Relaxed point defects in Mg2Si (Fm-3m)

Each is one defect in a periodic cell, named by the atoms that it adds and removes. Nearby atoms may have rearranged, and its site needn't be the most stable one. Unless it was free, the lattice is the bulk crystal's, which may come from another functional.

One interstitial B atom (BMg72Si36, charge +1), relaxed in r2SCAN:
109
Lattice="0 -6.3377 12.6755 12.6755 0 6.3377 -6.3377 12.6755 0" pbc="T T T"
Mg 1.581 1.579 1.588
Mg -1.586 4.745 1.586
Mg -1.565 7.905 1.593
Mg -4.766 11.102 1.585
Si 3.175 -0.011 3.167
Si -0.002 3.164 3.174
Si -3.169 6.336 3.17
Si -0.006 9.508 3.164
Mg -1.566 4.77 4.749
Mg 1.58 7.923 4.748
Mg 1.585 -1.59 4.754
Mg -1.573 1.572 4.751
Mg 1.59 1.583 4.751
Mg 4.759 1.579 4.758
Mg 7.924 1.582 4.757
Mg 1.589 4.752 4.752
Mg 4.754 4.755 4.756
Mg -4.752 7.929 4.753
Mg -1.586 7.925 4.751
Mg 4.749 7.909 4.765
Mg -1.58 11.09 4.758
Mg 1.579 11.093 4.751
Si 0.003 0.002 6.336
Si 6.338 -0.001 6.338
Si -3.172 3.182 6.334
Si 3.174 3.17 6.345
Si 9.507 3.174 6.331
Si 0.001 6.336 6.335
Si 6.336 6.339 6.34
Si -3.169 9.501 6.343
Si 3.164 9.504 6.33
Si 6.335 12.672 6.338
Mg 1.59 -1.586 7.923
Mg 4.751 -1.583 7.919
Mg 7.917 -1.58 7.918
Mg -1.578 1.588 7.918
Mg 1.589 1.569 7.91
Mg 4.76 1.581 7.925
Mg 7.917 1.585 7.917
Mg 11.091 1.588 7.92
Mg 7.923 4.749 7.925
Mg -1.585 4.754 7.923
Mg 1.586 4.766 7.909
Mg 4.757 4.752 7.928
Mg -4.769 7.924 7.905
Mg -1.571 7.925 7.907
Mg 1.582 7.92 7.919
Mg 4.747 7.923 7.923
Mg 7.904 7.903 7.928
Mg 4.747 11.092 7.923
Si -0.001 -3.169 9.507
Si 3.162 0.004 9.507
Si 9.5 0.011 9.508
B -3.158 3.148 9.502
Si 0.004 3.169 9.517
Si 6.344 3.166 9.513
Si -3.171 6.338 9.509
Si 3.161 6.332 9.509
Si -0.005 9.499 9.506
Si 6.339 9.51 9.502
Mg 1.567 -4.751 11.109
Mg -1.568 -1.588 11.109
Mg 1.587 -1.589 11.091
Mg 4.749 -1.585 11.091
Mg 7.918 -1.589 11.086
Mg 11.093 -1.58 11.086
Mg -1.58 1.581 11.097
Mg 1.589 1.567 11.108
Mg 4.75 1.582 11.085
Mg 7.908 1.574 11.088
Mg -4.756 4.745 11.088
Mg -1.584 4.752 11.096
Mg 1.586 4.768 11.109
Mg 4.754 4.754 11.089
Mg 7.903 4.769 11.086
Mg -1.571 7.922 11.107
Mg 1.585 7.929 11.093
Mg 4.754 7.921 11.09
Si 3.166 -3.178 12.675
Si 9.509 -3.16 12.677
Si 0.002 -0.004 12.678
Si 6.335 -0.002 12.671
Si -3.166 3.152 12.68
Si 3.168 3.168 12.675
Si 0.002 6.339 12.68
Si 6.336 6.34 12.674
Mg 7.907 -1.584 14.243
Mg 11.11 -1.588 14.241
Mg 4.749 1.569 14.243
Mg 4.748 4.769 14.243
Mg 7.925 -4.754 14.261
Mg 4.756 -4.748 14.264
Mg 1.584 -1.585 14.262
Mg 4.751 -1.591 14.258
Mg 1.584 1.583 14.263
Mg 7.917 1.586 14.253
Mg -1.57 4.762 14.263
Mg 1.587 4.755 14.266
Mg 7.922 4.753 14.261
Mg 4.751 7.925 14.261
Si 6.343 -3.161 15.845
Si 3.175 0.004 15.842
Si 9.509 0.005 15.842
Si 6.329 3.167 15.834
Si 3.175 6.333 15.844
Mg 11.086 -4.754 17.428
Mg 7.907 -1.587 17.445
Mg 7.919 1.586 17.429
Mg 4.749 4.767 17.441
